Relaxed structures from a DFT study of Cu substituting for Si at the coincidence interface of Si-terminated CoSi2(111) with Ta-terminated WC-type TaN(0001)

They can include metastable forms and reference structures, such as a clean host or a free molecule. Learned potentials proposed many of the starting structures, and made any amorphous part.

A periodic cell (Co35CuN36Si69Ta48), relaxed in r2SCAN with the first 45 atoms held:
189
Lattice="9.3964 3.255 0 -7.5171 6.51 0 -0.1639 0.9145 26.5371" pbc="T T T"
Si 1.687 0.742 0.128
Si -0.131 4.011 0.103
Si 3.576 4.045 0.129
Si 7.318 3.988 0.099
Si -3.946 4.058 0.101
Si -2.024 7.272 0.135
Si 1.707 7.274 0.096
N 1.868 2.199 21.622
N -0.972 2.737 21.575
N 6.531 3.838 21.599
N 3.727 4.382 21.619
N 0.939 4.903 21.608
N -1.88 5.462 21.583
N -4.708 6.033 21.604
N 5.61 6.568 21.572
N -2.832 8.194 21.626
N 2.803 7.103 21.67
N -0.011 7.632 21.677
N 1.852 9.805 21.669
Ta 0.573 3.221 23.025
Ta 5.259 4.99 23.018
Ta -3.072 6.56 23.031
Ta -2.212 3.837 23.082
Ta 8.086 4.396 23.073
Ta 2.438 5.461 23.113
Ta -0.325 5.97 23.085
Ta -5.94 7.055 23.11
Ta 4.397 7.661 23.074
Ta -1.253 8.77 23.114
Ta 3.425 2.756 23.169
Ta 1.547 8.18 23.328
Si 5.187 3.729 25.204
Si 1.699 3.808 25.207
Si 3.328 7.011 25.234
Si -0.369 7.232 25.238
Si -4.138 7.261 25.209
Si 1.672 10.322 25.232
Si -2.219 3.852 25.54
Co -0.35 2.758 25.626
Co -2.204 6.015 25.647
Co 5.301 6.028 25.629
Co -5.937 5.936 25.697
Co 1.456 6.027 25.702
Co -0.284 9.345 25.703
Co 3.421 2.764 26.134
Si -0.169 1.845 1.577
Si -5.805 5.103 1.587
Si -2.033 5.11 1.582
Si 1.705 5.113 1.589
Si 5.466 5.119 1.577
Si -0.158 8.371 1.59
Si 3.595 1.852 1.793
Co -3.916 4.028 2.345
Co 7.348 4.034 2.345
Co 1.68 0.749 2.384
Co -0.164 4.016 2.351
Co 3.592 4.062 2.383
Co -2.006 7.26 2.389
Co 1.713 7.281 2.354
Si 3.598 6.223 3.149
Si -2.042 2.945 3.15
Si 1.708 2.94 3.17
Si 5.484 2.948 3.153
Si -3.919 6.187 3.164
Si -0.139 6.176 3.171
Si 1.689 9.441 3.17
Si 1.718 0.769 4.694
Si -3.916 4.033 4.666
Si -0.149 4.032 4.675
Si 3.6 4.026 4.69
Si 7.36 4.039 4.669
Si -2.027 7.277 4.697
Si 1.711 7.287 4.678
Co 5.492 2.94 5.434
Co -2.029 2.963 5.443
Co 3.591 6.2 5.429
Co 1.723 2.939 5.464
Co -3.909 6.202 5.455
Co -0.152 6.195 5.472
Co 1.712 9.458 5.464
Si -0.164 1.867 6.228
Si 3.616 1.865 6.224
Si 1.727 5.112 6.235
Si 5.485 5.12 6.183
Si -0.156 8.368 6.243
Si 3.602 8.366 6.192
Si -2.029 5.118 6.254
Si -2.046 2.982 7.74
Si 5.518 2.959 7.726
Si -3.866 6.229 7.743
Si 3.6 6.176 7.725
Si 1.723 2.949 7.759
Si -0.148 6.192 7.773
Si 1.722 9.45 7.759
Co 5.488 5.121 8.431
Co 3.654 1.911 8.541
Co 3.675 8.342 8.477
Co -0.207 1.881 8.553
Co -2.032 5.134 8.597
Co 1.733 5.097 8.557
Co -0.154 8.365 8.566
Si -5.781 7.287 9.095
Si 1.775 7.292 9.247
Si -3.866 3.966 9.402
Si -0.159 4.049 9.368
Si 7.296 4.046 9.385
Si 3.66 4.086 9.4
Si -2.027 7.303 9.371
Si 3.71 8.365 10.728
Si -0.222 1.875 10.803
Si 3.598 1.904 10.789
Si 1.732 5.091 10.812
Cu 5.504 5.145 10.848
Si -2.024 5.168 10.849
Si -0.117 8.367 10.8
Co -5.833 7.325 11.286
Co 1.893 7.305 11.535
Co -0.21 4.117 11.83
Co 7.369 3.84 11.884
Co 3.48 4.057 11.88
Co -2.079 7.266 11.916
Co -3.724 4.141 12.037
Si 5.348 2.999 12.141
Si 3.774 6.249 12.113
Si 0.031 6.388 12.119
Si -1.989 2.725 12.229
Si 1.682 2.816 12.239
Si 1.893 9.513 12.236
Si -4.197 6.321 12.252
Ta 5.318 4.936 14.119
Ta 3.44 2.772 14.293
Ta 8.137 4.357 14.34
Ta 2.446 5.462 14.274
Ta -5.954 7.126 14.288
Ta 4.364 7.678 14.336
Ta 1.533 8.121 14.348
Ta 0.544 3.308 14.428
Ta -2.213 3.893 14.429
Ta -3.104 6.549 14.441
Ta -1.215 8.671 14.36
Ta -0.388 5.97 14.458
N 3.741 4.385 15.721
N 1.868 2.221 15.802
N 6.555 3.844 15.76
N -4.724 6.02 15.822
N 5.592 6.559 15.779
N 2.791 7.073 15.806
N -2.819 8.19 15.836
N 1.867 9.79 15.799
N -0.985 2.743 15.851
N 0.917 4.911 15.869
N -1.916 5.463 15.921
N -0.013 7.622 15.869
Ta 3.43 2.757 17.244
Ta 5.297 4.923 17.207
Ta 2.488 5.462 17.249
Ta 0.608 3.288 17.282
Ta -2.225 3.828 17.286
Ta 8.12 4.375 17.257
Ta -0.329 6.006 17.31
Ta -3.161 6.559 17.294
Ta -5.974 7.093 17.256
Ta 4.352 7.632 17.253
Ta 1.549 8.176 17.278
Ta -1.273 8.728 17.269
N 1.867 2.206 18.716
N -0.965 2.742 18.721
N 6.551 3.841 18.701
N 3.738 4.381 18.699
N 0.93 4.922 18.727
N -1.899 5.465 18.734
N -4.728 6.009 18.718
N 5.604 6.546 18.702
N 2.795 7.093 18.728
N -0.013 7.641 18.743
N -2.839 8.191 18.724
N 1.858 9.8 18.727
Ta 5.298 4.922 20.144
Ta 3.426 2.756 20.18
Ta 0.611 3.29 20.164
Ta -2.215 3.836 20.161
Ta 8.117 4.371 20.171
Ta 2.49 5.468 20.181
Ta -0.322 6.009 20.19
Ta -3.152 6.558 20.169
Ta -5.975 7.093 20.183
Ta 4.358 7.643 20.171
Ta 1.547 8.179 20.23
Ta -1.272 8.721 20.187

A periodic cell (Co35CuN36Si69Ta48), relaxed in r2SCAN with the first 45 atoms held:
189
Lattice="9.3964 3.255 0 -7.5171 6.51 0 -0.1639 0.9145 26.5371" pbc="T T T"
Si 1.687 0.742 0.128
Si -0.131 4.011 0.103
Si 3.576 4.045 0.129
Si 7.318 3.988 0.099
Si -3.946 4.058 0.101
Si -2.024 7.272 0.135
Si 1.707 7.274 0.096
N 1.868 2.199 21.622
N -0.972 2.737 21.575
N 6.531 3.838 21.599
N 3.727 4.382 21.619
N 0.939 4.903 21.608
N -1.88 5.462 21.583
N -4.708 6.033 21.604
N 5.61 6.568 21.572
N -2.832 8.194 21.626
N 2.803 7.103 21.67
N -0.011 7.632 21.677
N 1.852 9.805 21.669
Ta 0.573 3.221 23.025
Ta 5.259 4.99 23.018
Ta -3.072 6.56 23.031
Ta -2.212 3.837 23.082
Ta 8.086 4.396 23.073
Ta 2.438 5.461 23.113
Ta -0.325 5.97 23.085
Ta -5.94 7.055 23.11
Ta 4.397 7.661 23.074
Ta -1.253 8.77 23.114
Ta 3.425 2.756 23.169
Ta 1.547 8.18 23.328
Si 5.187 3.729 25.204
Si 1.699 3.808 25.207
Si 3.328 7.011 25.234
Si -0.369 7.232 25.238
Si -4.138 7.261 25.209
Si 1.672 10.322 25.232
Si -2.219 3.852 25.54
Co -0.35 2.758 25.626
Co -2.204 6.015 25.647
Co 5.301 6.028 25.629
Co -5.937 5.936 25.697
Co 1.456 6.027 25.702
Co -0.284 9.345 25.703
Co 3.421 2.764 26.134
Si -0.185 1.825 1.576
Si -5.818 5.084 1.59
Si -2.051 5.09 1.585
Si 1.691 5.092 1.592
Si 5.451 5.101 1.58
Si -0.173 8.351 1.592
Si 3.575 1.83 1.794
Co 7.33 4.011 2.346
Co 1.663 0.728 2.385
Co -3.936 4.005 2.354
Co -0.184 3.99 2.353
Co 3.575 4.042 2.386
Co -2.027 7.238 2.393
Co 1.698 7.256 2.357
Si -2.066 2.915 3.162
Si 1.688 2.915 3.175
Si 5.461 2.923 3.155
Si -0.16 6.147 3.16
Si -3.943 6.16 3.176
Si 3.578 6.196 3.171
Si 1.67 9.415 3.16
Si -3.956 3.983 4.682
Si -0.194 3.969 4.679
Si 3.559 3.99 4.699
Si 7.322 3.993 4.669
Si -5.831 7.239 4.694
Si -2.074 7.23 4.704
Si 1.684 7.233 4.684
Co 5.441 2.902 5.437
Co 1.685 9.412 5.443
Co -2.08 2.903 5.466
Co 1.686 2.896 5.472
Co -3.958 6.147 5.473
Co -0.194 6.127 5.451
Co 3.561 6.153 5.471
Si -0.202 1.811 6.224
Si 3.57 1.812 6.229
Si 5.44 5.063 6.24
Si -0.196 8.314 6.183
Si 3.556 8.318 6.237
Si -2.077 5.06 6.256
Si 1.682 5.06 6.256
Si 5.455 2.89 7.73
Si -0.208 6.108 7.748
Si 1.671 9.381 7.736
Si -2.11 2.9 7.769
Si 1.669 2.89 7.768
Si -3.963 6.126 7.766
Si 3.552 6.105 7.768
Co -0.202 8.281 8.42
Co -0.252 1.801 8.543
Co 3.592 1.804 8.543
Co 5.437 5.033 8.566
Co -2.097 5.061 8.594
Co 1.67 5.055 8.591
Co 3.541 8.253 8.563
Si -5.844 7.219 9.129
Si -0.223 3.964 9.348
Si 3.552 3.952 9.336
Si -3.962 3.945 9.354
Si 7.304 3.871 9.381
Si -2.043 7.239 9.368
Si 1.616 7.224 9.388
Si 3.532 1.74 10.8
Si -0.264 1.803 10.793
Si 1.708 5.016 10.847
Si 5.452 5.019 10.814
Si 3.52 8.235 10.811
Cu -0.242 8.28 10.799
Si -2.145 5.063 10.852
Co -5.914 7.189 11.327
Co -3.885 3.896 11.822
Co 3.53 3.953 11.754
Co -0.212 4.066 11.779
Co 7.23 3.951 11.852
Si -0.208 6.284 11.87
Co -2.245 7.126 12.04
Co 1.804 7.165 12.016
Si 5.348 2.84 12.12
Si 1.674 2.718 12.236
Si -2 2.764 12.229
Si 3.673 6.09 12.191
Si 1.707 9.474 12.245
Si -4.249 6.109 12.279
Ta 5.33 4.941 14.126
Ta 3.453 2.774 14.287
Ta 8.132 4.389 14.339
Ta 2.445 5.429 14.34
Ta -5.962 7.124 14.269
Ta 4.372 7.661 14.304
Ta 0.552 3.331 14.41
Ta -2.208 3.922 14.402
Ta -0.324 6.018 14.352
Ta -3.097 6.591 14.447
Ta 1.553 8.15 14.412
Ta -1.193 8.702 14.353
N 3.755 4.385 15.745
N 1.873 2.227 15.788
N -0.978 2.768 15.843
N 6.569 3.859 15.765
N -4.718 6.023 15.805
N 5.608 6.569 15.768
N 2.807 7.081 15.822
N -2.81 8.21 15.832
N 1.872 9.821 15.81
N 0.924 4.927 15.858
N -1.884 5.496 15.887
N -0.001 7.637 15.87
Ta 3.437 2.764 17.244
Ta 5.308 4.934 17.209
Ta 4.365 7.643 17.248
Ta 0.614 3.3 17.274
Ta -2.213 3.846 17.271
Ta 8.128 4.391 17.257
Ta 2.499 5.472 17.26
Ta -0.322 6.019 17.291
Ta -3.149 6.567 17.285
Ta -5.965 7.104 17.25
Ta 1.558 8.188 17.29
Ta -1.264 8.738 17.268
N 1.871 2.212 18.713
N -0.96 2.753 18.716
N 6.557 3.849 18.701
N 3.745 4.386 18.701
N 0.932 4.93 18.722
N -1.89 5.473 18.725
N -4.721 6.016 18.713
N 5.613 6.556 18.698
N 2.804 7.101 18.731
N -0.009 7.646 18.741
N -2.833 8.197 18.722
N 1.864 9.811 18.729
Ta 5.302 4.927 20.144
Ta 3.429 2.759 20.18
Ta 0.614 3.295 20.161
Ta -2.212 3.841 20.157
Ta 8.12 4.376 20.17
Ta 2.492 5.472 20.183
Ta -0.319 6.013 20.186
Ta -3.148 6.561 20.165
Ta -5.971 7.097 20.181
Ta 4.363 7.648 20.169
Ta 1.55 8.183 20.231
Ta -1.268 8.725 20.186

A periodic cell (Co35CuN36Si69Ta48), relaxed in r2SCAN with the first 45 atoms held:
189
Lattice="9.3964 3.255 0 -7.5171 6.51 0 -0.1639 0.9145 26.5371" pbc="T T T"
Si 1.687 0.742 0.128
Si -0.131 4.011 0.103
Si 3.576 4.045 0.129
Si 7.318 3.988 0.099
Si -3.946 4.058 0.101
Si -2.024 7.272 0.135
Si 1.707 7.274 0.096
N 1.868 2.199 21.622
N -0.972 2.737 21.575
N 6.531 3.838 21.599
N 3.727 4.382 21.619
N 0.939 4.903 21.608
N -1.88 5.462 21.583
N -4.708 6.033 21.604
N 5.61 6.568 21.572
N -2.832 8.194 21.626
N 2.803 7.103 21.67
N -0.011 7.632 21.677
N 1.852 9.805 21.669
Ta 0.573 3.221 23.025
Ta 5.259 4.99 23.018
Ta -3.072 6.56 23.031
Ta -2.212 3.837 23.082
Ta 8.086 4.396 23.073
Ta 2.438 5.461 23.113
Ta -0.325 5.97 23.085
Ta -5.94 7.055 23.11
Ta 4.397 7.661 23.074
Ta -1.253 8.77 23.114
Ta 3.425 2.756 23.169
Ta 1.547 8.18 23.328
Si 5.187 3.729 25.204
Si 1.699 3.808 25.207
Si 3.328 7.011 25.234
Si -0.369 7.232 25.238
Si -4.138 7.261 25.209
Si 1.672 10.322 25.232
Si -2.219 3.852 25.54
Co -0.35 2.758 25.626
Co -2.204 6.015 25.647
Co 5.301 6.028 25.629
Co -5.937 5.936 25.697
Co 1.456 6.027 25.702
Co -0.284 9.345 25.703
Co 3.421 2.764 26.134
Si -0.202 1.825 1.577
Si -2.066 5.092 1.585
Si 1.679 5.093 1.593
Si 5.435 5.1 1.58
Si 3.563 8.34 1.587
Si -0.187 8.352 1.592
Si 3.551 1.831 1.795
Co -3.954 4.005 2.35
Co 7.31 4.009 2.348
Co 1.637 0.727 2.386
Co -0.2 3.993 2.35
Co 3.559 4.041 2.39
Co -2.046 7.241 2.39
Co 1.683 7.26 2.357
Si -2.084 2.915 3.146
Si 1.666 2.916 3.173
Si 5.439 2.921 3.169
Si -3.966 6.163 3.161
Si -0.179 6.152 3.154
Si 3.557 6.197 3.171
Si 1.645 9.415 3.178
Si -3.997 3.986 4.673
Si -0.228 3.98 4.676
Si 3.527 3.988 4.703
Si 7.282 3.982 4.673
Si -5.89 7.239 4.694
Si -2.11 7.24 4.702
Si 1.652 7.245 4.682
Co -2.119 2.893 5.437
Co -4.01 6.159 5.445
Co -0.219 6.153 5.443
Co 1.647 2.895 5.469
Co 5.408 2.901 5.464
Co 3.518 6.155 5.471
Co 1.626 9.405 5.476
Si -0.248 1.815 6.224
Si 3.524 1.812 6.237
Si -2.117 5.068 6.178
Si 5.398 5.068 6.239
Si 3.512 8.323 6.228
Si 1.64 5.064 6.251
Si -0.244 8.312 6.255
Si -2.176 2.892 7.737
Si -4.024 6.139 7.737
Si -0.255 6.137 7.741
Si 1.61 2.883 7.763
Si 5.389 2.898 7.757
Si 3.48 6.109 7.771
Si 1.593 9.379 7.772
Co -2.141 5.058 8.419
Co -0.31 1.817 8.546
Co 3.493 8.266 8.545
Co 3.533 1.81 8.557
Co 1.594 5.029 8.581
Co 5.36 5.061 8.567
Co -0.294 8.289 8.587
Si -5.907 7.223 9.128
Si 7.231 3.96 9.326
Si 1.596 7.197 9.332
Si -3.973 3.999 9.386
Si -0.33 3.986 9.376
Si 3.481 3.965 9.353
Si -2.156 7.157 9.388
Si -0.29 1.793 10.803
Si 3.481 1.768 10.808
Cu -2.199 5.023 10.808
Si 1.573 4.981 10.833
Si 5.317 5.058 10.817
Si 3.448 8.22 10.795
Si -0.323 8.332 10.841
Co -5.943 7.15 11.326
Co 7.175 3.92 11.738
Co 1.47 7.145 11.735
Co 3.419 4.029 11.82
Si -0.462 6.082 11.848
Co -4.057 3.862 11.885
Co -0.19 3.893 11.995
Si -2.139 2.793 12.128
Co -2.272 7.314 12.055
Si 5.25 2.964 12.185
Si -4.235 6.086 12.245
Si 3.458 6.214 12.226
Si 1.661 9.444 12.242
Si 1.666 2.635 12.274
Ta 5.328 4.952 14.128
Ta 3.459 2.77 14.302
Ta 8.137 4.398 14.299
Ta -0.314 6.026 14.348
Ta -5.948 7.108 14.266
Ta 4.401 7.663 14.341
Ta 0.581 3.329 14.436
Ta -2.193 3.926 14.359
Ta 2.456 5.444 14.378
Ta -3.082 6.588 14.425
Ta 1.583 8.132 14.408
Ta -1.177 8.711 14.359
N 1.886 2.219 15.8
N -0.966 2.768 15.831
N 6.58 3.863 15.755
N 3.761 4.381 15.763
N -4.704 6.026 15.812
N 5.625 6.565 15.767
N 2.825 7.081 15.84
N -2.796 8.206 15.83
N 1.877 9.817 15.792
N 0.925 4.929 15.878
N -1.871 5.492 15.872
N 0.013 7.646 15.863
Ta 3.446 2.762 17.25
Ta 8.136 4.391 17.246
Ta 5.319 4.932 17.211
Ta 0.621 3.298 17.28
Ta -2.204 3.845 17.261
Ta 2.506 5.472 17.273
Ta -0.314 6.02 17.291
Ta -3.139 6.567 17.279
Ta -5.957 7.102 17.25
Ta 4.376 7.644 17.258
Ta 1.566 8.189 17.29
Ta -1.255 8.738 17.267
N 1.877 2.211 18.716
N -0.956 2.751 18.713
N 6.565 3.849 18.699
N 3.752 4.385 18.706
N 0.935 4.93 18.727
N -1.884 5.472 18.722
N -4.713 6.017 18.714
N 5.623 6.555 18.697
N 2.809 7.102 18.736
N -0.004 7.647 18.741
N -2.826 8.195 18.722
N 1.869 9.812 18.726
Ta 5.306 4.927 20.144
Ta 3.432 2.758 20.181
Ta 0.616 3.294 20.162
Ta -2.208 3.841 20.154
Ta 8.123 4.376 20.168
Ta 2.495 5.472 20.186
Ta -0.317 6.013 20.186
Ta -3.144 6.561 20.164
Ta -5.968 7.097 20.181
Ta 4.367 7.648 20.171
Ta 1.553 8.183 20.232
Ta -1.265 8.725 20.185

A periodic cell (Co35CuN36Si69Ta48), relaxed in r2SCAN with the first 45 atoms held:
189
Lattice="9.3964 3.255 0 -7.5171 6.51 0 -0.1639 0.9145 26.5371" pbc="T T T"
Si 1.687 0.742 0.128
Si -0.131 4.011 0.103
Si 3.576 4.045 0.129
Si 7.318 3.988 0.099
Si -3.946 4.058 0.101
Si -2.024 7.272 0.135
Si 1.707 7.274 0.096
N 1.868 2.199 21.622
N -0.972 2.737 21.575
N 6.531 3.838 21.599
N 3.727 4.382 21.619
N 0.939 4.903 21.608
N -1.88 5.462 21.583
N -4.708 6.033 21.604
N 5.61 6.568 21.572
N -2.832 8.194 21.626
N 2.803 7.103 21.67
N -0.011 7.632 21.677
N 1.852 9.805 21.669
Ta 0.573 3.221 23.025
Ta 5.259 4.99 23.018
Ta -3.072 6.56 23.031
Ta -2.212 3.837 23.082
Ta 8.086 4.396 23.073
Ta 2.438 5.461 23.113
Ta -0.325 5.97 23.085
Ta -5.94 7.055 23.11
Ta 4.397 7.661 23.074
Ta -1.253 8.77 23.114
Ta 3.425 2.756 23.169
Ta 1.547 8.18 23.328
Si 5.187 3.729 25.204
Si 1.699 3.808 25.207
Si 3.328 7.011 25.234
Si -0.369 7.232 25.238
Si -4.138 7.261 25.209
Si 1.672 10.322 25.232
Si -2.219 3.852 25.54
Co -0.35 2.758 25.626
Co -2.204 6.015 25.647
Co 5.301 6.028 25.629
Co -5.937 5.936 25.697
Co 1.456 6.027 25.702
Co -0.284 9.345 25.703
Co 3.421 2.764 26.134
Si -0.159 1.836 1.579
Si -5.794 5.091 1.589
Si -2.024 5.101 1.585
Si 1.715 5.102 1.591
Si 5.476 5.11 1.578
Si -0.146 8.361 1.592
Si 3.614 1.842 1.794
Co 7.36 4.025 2.349
Co 1.697 0.738 2.38
Co -3.906 4.015 2.351
Co -0.155 4.004 2.356
Co 3.606 4.052 2.384
Co -1.989 7.251 2.393
Co 1.728 7.265 2.357
Si -2.031 2.93 3.165
Si 1.724 2.929 3.165
Si 5.499 2.937 3.165
Si -3.901 6.175 3.164
Si -0.124 6.161 3.18
Si 3.615 6.207 3.167
Si 1.704 9.427 3.158
Si -3.89 4.005 4.675
Si -0.131 4.008 4.683
Si 3.631 4.006 4.694
Si 7.385 4.018 4.675
Si -5.768 7.257 4.689
Si -1.995 7.264 4.703
Si 1.744 7.254 4.681
Co 1.742 9.428 5.442
Co -2.012 2.932 5.468
Co 1.755 2.917 5.451
Co 5.518 2.929 5.455
Co -3.868 6.176 5.454
Co -0.126 6.172 5.484
Co 3.629 6.168 5.462
Si -0.13 1.836 6.221
Si 3.644 1.839 6.22
Si 1.751 5.08 6.242
Si -0.125 8.348 6.243
Si 3.636 8.345 6.175
Si -1.995 5.086 6.269
Si 5.519 5.093 6.252
Si 1.784 2.915 7.741
Si 5.561 2.938 7.747
Si -3.818 6.183 7.743
Si 1.772 9.407 7.73
Si -1.995 2.92 7.769
Si 3.642 6.118 7.755
Si -0.118 6.165 7.788
Co -0.105 1.821 8.492
Co 3.709 1.86 8.533
Co 3.708 8.296 8.452
Co -1.975 5.081 8.619
Co 1.749 5.055 8.566
Co 5.531 5.072 8.591
Co -0.11 8.358 8.569
Si -5.727 7.238 9.1
Si 1.802 7.261 9.226
Si -3.828 3.973 9.35
Si -0.12 3.966 9.436
Si 3.63 4.008 9.354
Si 7.434 4.026 9.388
Si -1.974 7.251 9.376
Si 3.762 8.306 10.697
Si 3.637 1.825 10.775
Si 1.732 5.13 10.813
Si -0.141 8.386 10.798
Cu -0.228 1.916 10.885
Si 5.506 5.039 10.853
Si -1.971 5.1 10.893
Co -5.714 7.215 11.288
Co 1.887 7.387 11.5
Co -3.751 3.893 11.838
Co 3.514 4.063 11.805
Co 7.195 3.839 11.926
Co -2.043 7.192 11.903
Co -0.088 4.263 12.016
Si 3.682 6.245 12.136
Si 1.697 2.748 12.207
Si -1.868 2.75 12.219
Si 5.272 2.887 12.216
Si -4.089 6.122 12.241
Si 0.083 6.481 12.169
Si 1.851 9.596 12.207
Ta 5.307 4.948 14.13
Ta 3.418 2.797 14.303
Ta 8.125 4.363 14.33
Ta 2.416 5.458 14.262
Ta -5.947 7.117 14.27
Ta 4.377 7.666 14.312
Ta 1.531 8.134 14.325
Ta 0.531 3.298 14.411
Ta -2.23 3.904 14.405
Ta -1.221 8.685 14.381
Ta -0.419 5.982 14.468
Ta -3.114 6.594 14.469
N 3.726 4.395 15.729
N 1.861 2.22 15.797
N -0.997 2.753 15.845
N 6.553 3.856 15.764
N -4.73 6.022 15.815
N 5.586 6.565 15.777
N 2.788 7.078 15.786
N -2.83 8.213 15.849
N 1.864 9.793 15.784
N 0.901 4.912 15.855
N -1.93 5.476 15.918
N -0.015 7.631 15.866
Ta 3.422 2.764 17.249
Ta 5.292 4.931 17.209
Ta 2.481 5.468 17.242
Ta -5.98 7.097 17.249
Ta 4.346 7.637 17.246
Ta 0.6 3.292 17.275
Ta -2.231 3.835 17.28
Ta 8.116 4.381 17.253
Ta -0.335 6.012 17.309
Ta -3.167 6.566 17.299
Ta 1.546 8.18 17.27
Ta -1.276 8.735 17.274
N 1.861 2.209 18.714
N -0.97 2.747 18.717
N 6.548 3.846 18.701
N 3.732 4.387 18.698
N 0.925 4.925 18.722
N -1.903 5.467 18.734
N -4.733 6.012 18.715
N 5.601 6.551 18.699
N 2.791 7.097 18.723
N -0.015 7.646 18.741
N -2.843 8.196 18.727
N 1.855 9.803 18.722
Ta 5.295 4.925 20.144
Ta 3.423 2.758 20.181
Ta 0.609 3.292 20.162
Ta -2.217 3.838 20.16
Ta 8.115 4.373 20.169
Ta 2.487 5.471 20.179
Ta -0.324 6.011 20.189
Ta -3.154 6.559 20.17
Ta -5.977 7.095 20.181
Ta 4.356 7.645 20.169
Ta 1.546 8.181 20.228
Ta -1.273 8.723 20.188

A periodic cell (Co35CuN36Si69Ta48), relaxed in r2SCAN with the first 45 atoms held:
189
Lattice="9.3964 3.255 0 -7.5171 6.51 0 -0.1639 0.9145 26.5371" pbc="T T T"
Si 1.687 0.742 0.128
Si -0.131 4.011 0.103
Si 3.576 4.045 0.129
Si 7.318 3.988 0.099
Si -3.946 4.058 0.101
Si -2.024 7.272 0.135
Si 1.707 7.274 0.096
N 1.868 2.199 21.622
N -0.972 2.737 21.575
N 6.531 3.838 21.599
N 3.727 4.382 21.619
N 0.939 4.903 21.608
N -1.88 5.462 21.583
N -4.708 6.033 21.604
N 5.61 6.568 21.572
N -2.832 8.194 21.626
N 2.803 7.103 21.67
N -0.011 7.632 21.677
N 1.852 9.805 21.669
Ta 0.573 3.221 23.025
Ta 5.259 4.99 23.018
Ta -3.072 6.56 23.031
Ta -2.212 3.837 23.082
Ta 8.086 4.396 23.073
Ta 2.438 5.461 23.113
Ta -0.325 5.97 23.085
Ta -5.94 7.055 23.11
Ta 4.397 7.661 23.074
Ta -1.253 8.77 23.114
Ta 3.425 2.756 23.169
Ta 1.547 8.18 23.328
Si 5.187 3.729 25.204
Si 1.699 3.808 25.207
Si 3.328 7.011 25.234
Si -0.369 7.232 25.238
Si -4.138 7.261 25.209
Si 1.672 10.322 25.232
Si -2.219 3.852 25.54
Co -0.35 2.758 25.626
Co -2.204 6.015 25.647
Co 5.301 6.028 25.629
Co -5.937 5.936 25.697
Co 1.456 6.027 25.702
Co -0.284 9.345 25.703
Co 3.421 2.764 26.134
Si -0.195 1.81 1.578
Si -2.057 5.08 1.584
Si 1.685 5.077 1.593
Si 5.446 5.087 1.58
Si -0.181 8.339 1.595
Si 3.57 8.325 1.588
Si 3.562 1.807 1.795
Co -3.941 3.991 2.35
Co 1.647 0.706 2.388
Co -0.192 3.977 2.352
Co 3.57 4.02 2.384
Co 7.32 3.994 2.353
Co -2.038 7.224 2.396
Co 1.688 7.24 2.356
Si -2.074 2.897 3.161
Si 1.677 2.893 3.161
Si 5.451 2.902 3.173
Si -3.955 6.14 3.178
Si -0.172 6.131 3.16
Si 3.57 6.179 3.152
Si 1.655 9.393 3.179
Si -0.216 3.945 4.678
Si 3.553 3.943 4.696
Si -3.965 3.954 4.674
Si 7.303 3.954 4.68
Si -5.861 7.186 4.696
Si -2.099 7.201 4.707
Si 1.663 7.206 4.683
Co 1.665 2.842 5.445
Co 3.554 6.12 5.436
Co -2.099 2.864 5.465
Co 5.436 2.856 5.47
Co -3.979 6.109 5.475
Co -0.225 6.114 5.451
Co 1.647 9.366 5.477
Si -0.224 1.771 6.231
Si 3.546 1.77 6.229
Si 1.665 5.023 6.178
Si 5.421 5.025 6.239
Si 3.535 8.273 6.232
Si -2.099 5.024 6.256
Si -0.221 8.269 6.267
Si 1.639 2.817 7.739
Si 3.526 6.05 7.732
Si -0.252 6.077 7.748
Si -2.142 2.835 7.766
Si 5.434 2.821 7.768
Si -3.983 6.069 7.771
Si 1.633 9.326 7.771
Co 1.631 4.988 8.414
Co 3.555 1.755 8.541
Co -0.281 1.758 8.556
Co -2.111 4.98 8.598
Co 5.383 4.975 8.564
Co -0.222 8.225 8.604
Co 3.512 8.2 8.555
Si -5.876 7.162 9.133
Si -4.004 3.885 9.336
Si 7.262 3.886 9.346
Si -0.201 3.928 9.389
Si 3.445 3.922 9.383
Si 1.64 7.084 9.362
Si -2.112 7.152 9.36
Si -0.276 1.73 10.807
Si 3.534 1.706 10.792
Si 5.365 4.913 10.813
Cu 1.638 4.959 10.796
Si 3.481 8.198 10.813
Si -2.176 4.915 10.857
Si -0.205 8.217 10.857
Co -5.884 7.141 11.332
Co -3.996 3.825 11.758
Co 7.184 3.779 11.811
Co -2.051 7.035 11.827
Co 3.539 3.875 11.851
Si -0.12 5.948 11.855
Co -0.354 3.764 12.003
Co 1.649 7.24 12.032
Si 3.525 6.054 12.122
Si -2.2 2.636 12.19
Si 1.677 2.663 12.24
Si 5.267 2.734 12.213
Si -4.168 6.055 12.242
Si 1.745 9.48 12.283
Ta 5.326 4.944 14.119
Ta 3.445 2.789 14.326
Ta 8.143 4.407 14.315
Ta 2.442 5.448 14.331
Ta -0.328 6.037 14.346
Ta -5.938 7.129 14.27
Ta 4.379 7.66 14.286
Ta 0.578 3.346 14.417
Ta -2.212 3.938 14.359
Ta -3.079 6.619 14.425
Ta 1.564 8.164 14.437
Ta -1.194 8.713 14.396
N 5.614 6.572 15.746
N 1.879 2.23 15.805
N -0.969 2.783 15.828
N 6.582 3.871 15.769
N 3.757 4.398 15.755
N -4.704 6.029 15.792
N 2.817 7.091 15.823
N -2.806 8.223 15.846
N 1.878 9.835 15.808
N 0.922 4.944 15.861
N -1.886 5.499 15.866
N 0.008 7.646 15.885
Ta 5.315 4.942 17.208
Ta 4.372 7.65 17.242
Ta 3.44 2.772 17.256
Ta 0.617 3.308 17.274
Ta -2.21 3.852 17.256
Ta 8.134 4.401 17.252
Ta 2.503 5.48 17.261
Ta -0.32 6.025 17.29
Ta -3.145 6.572 17.279
Ta -5.96 7.11 17.25
Ta 1.564 8.196 17.296
Ta -1.259 8.744 17.279
N 1.873 2.217 18.716
N -0.959 2.759 18.712
N 6.562 3.856 18.702
N 3.748 4.394 18.703
N 0.934 4.935 18.723
N -1.889 5.476 18.72
N -4.716 6.02 18.71
N 5.618 6.562 18.693
N 2.808 7.105 18.732
N -0.006 7.65 18.745
N -2.83 8.2 18.726
N 1.867 9.817 18.729
Ta 5.304 4.93 20.143
Ta 3.43 2.762 20.182
Ta 0.615 3.297 20.161
Ta -2.21 3.844 20.153
Ta 8.122 4.379 20.169
Ta 2.494 5.475 20.183
Ta -0.318 6.015 20.185
Ta -3.146 6.563 20.164
Ta -5.969 7.099 20.181
Ta 4.365 7.65 20.167
Ta 1.552 8.185 20.233
Ta -1.267 8.727 20.188
